Relaxed surfaces of LaMgCu2 (P63/mmc)

Miller indices refer to the conventional cell with roughly a = 4.7 Å, c = 8.8 Å. A slab's termination, or an adsorbate's site, needn't be the most stable one. Unless it was free, the lattice is the bulk crystal's, which may come from another functional.

A (0001) slab (8 Cu, 4 La and 4 Mg atoms, net moment 0.2 μB), relaxed in r2SCAN with the first 8 atoms held:
16
Lattice="4.5551 0 0 -2.2776 3.9448 0 0 0 32.4525" pbc="T T F"
Cu 2.278 1.315 12.464
Mg 0 0 13.022
Cu 0 2.63 13.581
La 2.278 1.315 15.344
Cu 0 2.63 17.108
Mg 0 0 17.666
Cu 2.278 1.315 18.225
La 0 2.63 19.988
Cu 0 2.63 7.986
Mg 0 0 8.235
Cu 2.278 1.315 8.626
La 0 2.63 10.687
Cu 2.278 1.315 21.747
Mg 0 0 22.315
Cu 0 2.63 22.924
La 2.278 1.315 24.504

A (10-14) slab (24 Cu, 12 La and 12 Mg atoms, net moment 0.5 μB), relaxed in r2SCAN:
48
Lattice="4.5551 0 0 0 18.3101 0 0 0 27.3515" pbc="T T F"
La 2.278 4.799 8.2
Mg 2.278 17.486 8.565
Cu 2.278 1.898 8.774
Mg 2.278 8.246 8.94
Cu 0 6.643 9.022
Cu 0 9.713 9.244
La 2.278 11.747 9.211
Cu 2.278 14.91 9.454
Cu 0 16.258 9.536
La 0 1.216 10.29
Cu 2.278 6.098 10.631
Mg 0 13.917 10.602
Mg 0 4.627 10.771
Cu 2.278 3.307 10.907
Cu 0 11.323 11.161
La 0 8.002 11.511
Cu 2.278 13.087 11.753
La 2.278 16.329 11.788
Mg 2.278 10.429 12.392
Cu 0 2.821 12.802
Mg 2.278 1.444 12.868
Cu 0 18.285 13.029
La 2.278 4.818 13.514
Cu 2.278 7.923 13.511
Cu 0 9.612 13.84
La 0 12.717 13.838
Cu 2.278 17.559 14.322
Cu 2.278 14.714 14.55
Mg 0 16.091 14.483
Mg 0 7.105 14.959
La 0 1.206 15.563
Cu 0 4.448 15.599
La 2.278 9.532 15.841
Cu 2.278 6.211 16.191
Cu 0 14.228 16.445
Mg 2.278 12.907 16.581
Mg 2.278 3.617 16.75
Cu 0 11.436 16.721
La 2.278 16.318 17.061
Cu 2.278 1.277 17.816
Cu 0 2.624 17.897
La 0 5.788 18.141
Cu 2.278 7.821 18.108
Cu 2.278 10.892 18.33
Mg 0 9.289 18.411
Cu 0 15.636 18.578
Mg 0 0.049 18.786
La 0 12.735 19.152

A (10-14) slab (36 Cu, 18 La and 18 Mg atoms, net moment 1.6 μB), relaxed in r2SCAN:
72
Lattice="4.5551 0 0 0 18.3101 0 0 0 33.3548" pbc="T T F"
La 2.278 4.786 8.094
Cu 2.278 1.835 8.612
Mg 2.278 17.392 8.615
Mg 2.278 8.272 8.846
Cu 0 6.664 8.95
Cu 0 9.762 9.202
La 2.278 11.755 9.303
Cu 2.278 14.892 9.608
Cu 0 16.253 9.658
La 0 1.2 10.168
Cu 2.278 6.109 10.486
Mg 0 4.636 10.642
Mg 0 13.915 10.702
Cu 2.278 3.271 10.752
Cu 0 11.319 11.273
La 0 8.073 11.44
Cu 2.278 13.08 11.824
La 2.278 16.312 11.963
Mg 2.278 10.47 12.54
Cu 0 2.785 12.606
Mg 2.278 1.4 12.77
Cu 0 18.262 12.985
La 2.278 4.801 13.315
Cu 2.278 7.969 13.564
Cu 0 9.64 13.84
La 0 12.758 13.932
Cu 2.278 17.638 14.508
Mg 0 7.1 14.723
Mg 0 16.196 14.673
Cu 2.278 14.764 14.775
La 0 1.362 15.408
Cu 0 4.492 15.472
Cu 2.278 6.241 15.82
La 2.278 9.45 16.024
Cu 0 14.196 16.46
Mg 2.278 3.668 16.677
Mg 2.278 12.823 16.677
Cu 0 11.449 16.895
La 2.278 16.196 17.331
Cu 2.278 1.095 17.534
Cu 0 2.844 17.883
La 0 5.974 17.946
Mg 0 0.235 18.632
Cu 2.278 10.882 18.58
Mg 0 9.45 18.682
Cu 2.278 8.008 18.847
La 0 12.887 19.423
Cu 0 16.005 19.515
Cu 2.278 17.677 19.791
La 2.278 2.535 20.039
Cu 0 7.384 20.37
Mg 2.278 5.935 20.585
Cu 0 4.551 20.748
Mg 2.278 15.176 20.815
La 2.278 9.333 21.392
Cu 2.278 12.566 21.53
La 0 17.572 21.915
Cu 0 14.327 22.082
Cu 2.278 4.064 22.603
Mg 0 2.7 22.713
Mg 0 11.731 22.653
Cu 2.278 1.226 22.869
La 0 6.136 23.187
Cu 0 9.392 23.696
Cu 2.278 10.754 23.747
La 2.278 13.891 24.052
Cu 0 15.884 24.153
Cu 0 0.671 24.405
Mg 2.278 17.374 24.509
Cu 2.278 5.501 24.743
Mg 2.278 8.253 24.74
La 2.278 2.549 25.261

A (10-13) slab (20 Cu, 10 La and 10 Mg atoms, net moment 1 μB), relaxed in r2SCAN with the first 16 atoms held:
40
Lattice="4.5551 0 0 2.2776 15.0441 0 0 0 26.9725" pbc="T T F"
Mg 4.555 14.808 11.846
Cu 2.278 7.114 12.691
La 4.555 2.232 12.861
Cu 4.555 12.395 13.031
Mg 4.555 5.734 13.064
Cu 2.278 14.118 13.097
La 4.555 9.237 13.267
Cu 2.278 4.355 13.436
Mg 2.278 11.705 14.281
Cu 4.555 4.01 15.127
La 4.555 14.173 15.296
Mg 2.278 2.631 15.499
Cu 2.278 9.291 15.466
Cu 4.555 11.015 15.532
La 2.278 6.134 15.702
Cu 4.555 1.252 15.872
Cu 2.277 3.826 8.177
La 4.555 8.282 8.157
Mg 4.555 12.026 8.246
Cu 4.555 5.151 8.254
La 2.278 0.55 8.414
Cu 2.277 13.603 8.426
Cu 2.277 10.472 8.646
Mg 4.555 2.911 9.452
Cu 4.555 10.174 10.197
Cu 4.554 0.418 10.415
La 2.278 5.436 10.389
Cu 2.278 2.204 10.717
Mg 2.278 8.83 10.659
La 2.277 12.297 10.877
Cu 4.555 7.478 11.02
Mg 4.555 8.643 16.708
Cu 2.278 0.919 17.502
La 2.277 11.053 17.687
Cu 2.278 7.909 17.814
Cu 4.555 6.357 17.934
Cu 4.555 13.101 17.873
Mg 2.278 14.54 17.925
La 4.555 3.114 18.017
Mg 2.277 5.608 19.101

A (20-25) slab (32 Cu, 16 La and 16 Mg atoms, net moment 0.9 μB), relaxed in r2SCAN with the first 24 atoms held:
64
Lattice="4.5551 0 0 2.2776 27.0947 0 0 0 26.3218" pbc="T T F"
La 4.555 21.986 11.132
Mg 4.555 18.479 11.245
La 4.555 14.973 11.358
Cu 2.278 17.14 11.74
Cu 4.555 11.849 11.877
Mg 2.278 24.535 11.921
Cu 2.278 10.127 11.966
Cu 4.555 4.836 12.102
La 2.278 7.003 12.485
Mg 2.278 3.496 12.597
La 4.555 27.084 12.71
Cu 4.555 2.156 13.093
Cu 4.555 23.961 13.229
Mg 4.555 9.552 13.274
Cu 2.278 22.238 13.318
Cu 4.555 16.948 13.455
La 2.278 19.114 13.837
Mg 2.278 15.608 13.95
La 2.278 12.101 14.062
Cu 4.555 14.268 14.445
Cu 2.278 8.978 14.582
Mg 4.555 21.664 14.626
Cu 4.555 7.255 14.67
Cu 2.278 1.965 14.807
Cu 2.278 2.222 7.805
Mg 4.555 15.212 7.911
Cu 4.555 1.024 8.029
La 2.278 25.009 8.444
Mg 2.278 21.487 8.563
Cu 4.555 23.043 8.573
La 2.278 17.779 8.763
Cu 2.278 14.547 9.133
Cu 4.555 20.016 9.105
Mg 2.278 0.35 9.372
Cu 4.555 13.035 9.403
La 4.555 9.951 9.791
Mg 4.555 6.514 9.944
Cu 2.278 7.96 9.881
La 4.555 2.969 9.966
Cu 2.278 5.102 10.434
Cu 4.555 25.037 10.449
Mg 2.278 12.401 10.596
Cu 2.278 26.893 10.6
Cu 2.278 19.807 10.695
La 4.555 4.05 15.208
Mg 4.555 0.632 15.261
La 2.278 24.246 15.375
Mg 2.278 6.656 15.944
Cu 4.555 26.442 15.853
Cu 4.555 19.33 15.979
Cu 2.278 14.058 16.09
Cu 2.278 21.165 16.074
La 4.555 16.224 16.464
Mg 4.555 12.603 16.61
Cu 2.278 11.101 16.659
La 4.555 9.107 16.753
Cu 2.278 4.506 17.298
Cu 4.555 5.868 17.254
Mg 2.278 18.723 17.252
Cu 2.278 26.284 17.425
La 2.278 1.416 17.718
Cu 2.278 23.248 17.963
Mg 4.555 24.802 17.974
La 4.555 21.253 18.057

A (20-25) slab (32 Cu, 16 La and 16 Mg atoms, net moment 1 μB), relaxed in r2SCAN with the first 25 atoms held:
64
Lattice="4.5551 0 0 2.2776 27.0947 0 0 0 26.4141" pbc="T T F"
Mg 4.555 18.479 11.201
La 4.555 14.973 11.313
Cu 2.278 17.14 11.696
Cu 4.555 11.849 11.833
Cu 2.278 10.127 11.921
Mg 2.278 24.535 11.877
Cu 4.555 4.836 12.058
La 2.278 7.003 12.44
Mg 2.278 3.496 12.553
La 4.555 27.084 12.666
Cu 4.555 2.156 13.048
Mg 4.555 9.552 13.229
Cu 4.555 23.961 13.185
Cu 2.278 22.238 13.274
Cu 4.555 16.948 13.41
La 2.278 19.114 13.793
Mg 2.278 15.608 13.905
La 2.278 12.101 14.018
Cu 4.555 14.268 14.401
Cu 2.278 8.978 14.537
Cu 4.555 7.255 14.626
Mg 4.555 21.664 14.582
Cu 2.278 1.965 14.763
La 4.555 4.131 15.145
Mg 4.555 0.625 15.258
Mg 4.555 15.198 7.864
Cu 4.555 0.731 8.109
La 2.278 24.929 8.422
Mg 2.278 21.432 8.543
Cu 4.555 22.918 8.55
La 2.278 17.771 8.716
Cu 2.278 14.547 9.092
Cu 4.555 20.016 9.069
Mg 2.278 0.383 9.214
Cu 4.555 13.027 9.358
Cu 2.278 7.92 9.813
La 4.555 9.932 9.753
Mg 4.555 6.474 9.893
La 4.555 2.908 10.01
Cu 2.278 5.061 10.414
Cu 4.555 25.04 10.438
Mg 2.278 12.395 10.545
Cu 2.278 26.884 10.544
Cu 2.278 19.779 10.669
La 4.555 21.949 11.152
La 2.278 24.238 15.366
Cu 4.555 26.468 15.814
Mg 2.278 6.682 15.916
Cu 4.555 19.351 15.938
Cu 2.278 14.049 16.039
Cu 2.278 21.144 15.979
La 4.555 16.215 16.453
Cu 2.278 11.118 16.62
Mg 4.555 12.605 16.566
La 4.555 9.117 16.71
Cu 4.555 5.873 17.248
Cu 2.278 4.537 17.27
Mg 2.278 18.754 17.251
Cu 2.278 26.303 17.431
La 2.278 1.466 17.673
La 4.555 21.388 17.999
Mg 4.555 24.928 17.998
Cu 2.278 23.496 18.05
Cu 4.555 18.447 18.35
